Relaxed point defects in SnMg9Zn10Te20 (I-4)

Each is one defect in a periodic cell, named by the atoms that it adds and removes. Nearby atoms may have rearranged, and its site needn't be the most stable one. Unless it was free, the lattice is the bulk crystal's, which may come from another functional.

One interstitial H atom (HMg18Sn2Te40Zn20, charge +1), loosely relaxed in r2SCAN:
81
Lattice="0 0 12.5361 14.2093 0 0 0 14.2093 0" pbc="T T T"
Zn 4.354 1.434 0.009
Mg 8.59 2.836 0.012
Zn 12.804 4.345 0.006
Mg 2.875 5.635 -0.001
Te 3.366 10.749 1.49
Te 7.937 12.09 1.475
Te 6.364 2.214 1.58
Te 10.803 3.502 1.574
Te 0.636 5.035 1.572
Te 5.109 6.333 1.564
Te 9.151 7.855 1.57
Te 13.606 9.174 1.566
Te 2.444 0.741 1.714
Te 11.814 13.492 1.699
Mg 4.097 8.501 2.979
Zn 8.668 10.029 2.99
Mg 7.111 0.015 3.146
Zn 5.697 4.267 3.141
Mg 9.966 5.665 3.129
Zn 0.01 7.102 3.134
Zn 11.349 1.442 3.188
Mg 1.435 2.885 3.178
Mg 12.789 11.326 3.171
Zn 2.873 12.781 3.188
H 5.794 11.139 3.273
Te 6.258 9.846 4.29
Te 9.274 0.813 4.734
Te 13.459 2.018 4.706
Te 3.628 3.715 4.714
Te 12.137 6.452 4.68
Te 2.08 7.736 4.712
Te 10.591 10.51 4.728
Te 0.771 12.181 4.705
Te 7.798 4.805 4.752
Te 4.905 13.525 4.763
Sn 7.073 7.26 6.128
Zn 11.351 8.443 6.234
Mg 4.231 1.516 6.32
Zn 8.542 2.782 6.35
Mg 12.827 4.251 6.268
Zn 2.87 5.72 6.256
Mg 1.407 9.959 6.278
Mg 9.96 12.781 6.258
Zn 0.018 14.205 6.268
Zn 5.649 11.546 6.353
Te 10.583 3.602 7.819
Te 0.861 4.95 7.807
Te 13.357 9.23 7.785
Te 3.687 10.56 7.812
Te 7.748 12.102 7.846
Te 12.191 13.431 7.811
Te 2.023 0.761 7.853
Te 6.502 2.052 7.867
Te 4.917 6.376 7.888
Te 9.352 7.683 7.879
Zn 12.754 11.314 9.321
Mg 11.384 1.414 9.352
Zn 1.451 2.875 9.369
Mg 0.017 7.097 9.389
Zn 4.296 8.514 9.415
Mg 8.533 9.926 9.417
Mg 2.898 12.768 9.356
Zn 7.127 14.179 9.413
Mg 5.74 4.191 9.471
Zn 9.98 5.595 9.456
Te 0.716 11.759 10.756
Te 9.211 0.644 10.926
Te 13.505 2.424 10.852
Te 2.225 7.847 10.948
Te 10.714 10.766 10.948
Te 3.52 3.421 10.971
Te 7.898 5.066 11.003
Te 12.032 6.344 10.964
Te 6.354 9.124 10.976
Te 5.042 13.6 10.965
Zn 7.13 7.111 12.533
Mg 11.374 8.555 12.531
Zn 1.387 9.877 12.467
Mg 5.661 11.362 12.521
Zn 9.946 12.831 12.461
Sn 0.035 14.184 12.519

One interstitial H atom (HMg18Sn2Te40Zn20, charge -1), loosely relaxed in r2SCAN:
81
Lattice="0 0 12.5361 14.2093 0 0 0 14.2093 0" pbc="T T T"
Sn 14.207 0.005 0.025
Mg 8.569 2.87 0.005
Mg 2.861 5.658 0.006
Zn 7.098 7.095 0.05
Zn 1.35 9.907 0.013
Mg 5.622 11.375 0.035
Zn 12.833 4.293 0.069
Te 6.339 2.182 1.533
Te 7.878 12.053 1.53
Te 10.801 3.479 1.58
Te 0.653 5.02 1.611
Te 5.07 6.314 1.586
Te 9.131 7.861 1.584
Te 13.525 9.189 1.57
Te 3.359 10.743 1.56
Te 2.431 0.758 1.729
Te 11.77 13.46 1.693
Mg 7.101 0.01 3.13
Zn 5.734 4.227 3.139
Mg 9.899 5.633 3.141
Zn 14.19 7.119 3.127
Mg 4.232 8.539 3.07
Zn 8.522 9.982 3.077
Zn 11.323 1.413 3.184
Mg 1.451 2.886 3.227
Mg 12.746 11.324 3.199
Zn 2.876 12.802 3.193
Te 6.345 9.587 4.527
Te 9.265 0.782 4.733
Te 13.438 2.018 4.704
Te 3.624 3.721 4.739
Te 7.758 4.809 4.654
Te 12.127 6.452 4.663
Te 2.074 7.756 4.67
Te 10.57 10.492 4.741
Te 0.758 12.194 4.694
Te 4.918 13.495 4.738
Zn 8.464 2.851 6.208
Zn 11.509 8.482 6.239
Mg 4.239 1.495 6.296
Mg 12.75 4.245 6.269
Zn 2.801 5.741 6.26
Mg 1.525 9.997 6.257
Zn 5.719 11.477 6.266
Mg 9.961 12.764 6.265
Zn 14.195 14.204 6.268
Sn 7.195 7.614 6.678
Te 2.009 0.765 7.836
Te 10.512 3.577 7.801
Te 0.771 4.949 7.8
Te 13.52 9.297 7.775
Te 3.725 10.617 7.839
Te 7.72 12.23 7.829
Te 12.184 13.422 7.835
Te 6.47 2.122 7.857
H 6.901 9.088 7.869
Te 4.689 6.436 7.973
Te 9.856 7.82 8.149
Mg 8.215 9.82 9.169
Mg 11.325 1.413 9.347
Zn 1.428 2.882 9.349
Zn 7.085 0.051 9.407
Mg 5.67 4.281 9.434
Mg 14.179 7.11 9.408
Zn 12.682 11.273 9.363
Mg 2.841 12.768 9.368
Zn 10.043 5.582 9.474
Zn 4.214 8.547 9.488
Te 13.478 2.409 10.832
Te 0.655 11.795 10.825
Te 10.553 10.757 10.881
Te 9.178 0.643 10.963
Te 3.483 3.423 10.975
Te 7.881 5.093 10.975
Te 2.131 7.886 11.019
Te 5.002 13.59 10.961
Te 12.069 6.288 11.071
Te 6.271 9.123 11.07
Zn 4.323 1.421 12.531
Mg 11.291 8.585 12.482
Zn 9.891 12.757 12.467

One interstitial H atom (HMg18Sn2Te40Zn20, atomic moments summing to 0.6 μB), loosely relaxed in r2SCAN:
81
Lattice="0 0 12.5361 14.2093 0 0 0 14.2093 0" pbc="T T T"
Sn 14.203 0.004 0.017
Zn 4.344 1.442 0.012
Mg 8.569 2.858 0.013
Zn 12.814 4.312 0.041
Mg 2.865 5.648 0.01
Zn 7.107 7.101 0.039
Zn 1.375 9.903 0.013
Mg 5.63 11.376 0.016
Te 6.351 2.22 1.578
Te 10.787 3.511 1.582
Te 0.644 5.017 1.59
Te 5.081 6.321 1.578
Te 9.141 7.856 1.579
Te 13.548 9.19 1.567
Te 3.391 10.726 1.566
Te 7.864 12.034 1.553
Te 2.437 0.742 1.72
Te 11.755 13.469 1.695
Mg 7.101 0.016 3.134
Zn 14.207 7.11 3.105
Mg 4.224 8.515 3.072
Zn 8.571 9.968 3.073
Zn 11.321 1.437 3.173
Mg 1.441 2.875 3.204
Zn 5.743 4.28 3.178
Mg 9.898 5.655 3.165
Mg 12.762 11.336 3.183
Zn 2.862 12.781 3.189
Te 6.386 9.528 4.564
Te 9.254 0.831 4.727
Te 13.438 2.016 4.699
Te 3.627 3.699 4.726
Te 12.147 6.449 4.653
Te 2.074 7.754 4.676
Te 10.584 10.52 4.739
Te 0.755 12.189 4.704
Te 4.917 13.459 4.726
Te 7.736 4.949 4.76
Zn 8.465 2.89 6.222
Zn 2.8 5.717 6.215
Zn 11.506 8.487 6.196
Zn 14.196 -0.001 6.272
Mg 4.238 1.467 6.293
Mg 12.774 4.243 6.268
Mg 1.479 9.984 6.273
Zn 5.711 11.472 6.282
Mg 9.957 12.804 6.258
Sn 7.055 7.66 6.713
Te 2.011 0.759 7.84
Te 6.479 2.102 7.841
Te 10.531 3.565 7.802
Te 0.805 4.948 7.798
Te 13.455 9.282 7.799
Te 3.712 10.602 7.835
Te 7.729 12.202 7.83
Te 12.181 13.431 7.835
H 6.806 9.093 7.868
Te 4.709 6.415 7.969
Te 9.693 7.729 7.984
Mg 8.294 9.844 9.219
Zn 7.091 0.039 9.41
Mg 11.329 1.404 9.365
Zn 1.44 2.877 9.353
Mg 5.702 4.233 9.447
Mg 14.202 7.102 9.402
Zn 12.686 11.304 9.372
Mg 2.851 12.773 9.377
Zn 10.03 5.548 9.475
Zn 4.218 8.557 9.495
Te 13.481 2.425 10.827
Te 0.668 11.784 10.822
Te 10.566 10.741 10.883
Te 9.173 0.627 10.971
Te 3.499 3.428 10.972
Te 7.883 5.086 10.982
Te 12.049 6.322 11.022
Te 2.148 7.874 11.016
Te 6.297 9.122 11.044
Te 5.014 13.608 10.969
Mg 11.313 8.587 12.499
Zn 9.872 12.75 12.482
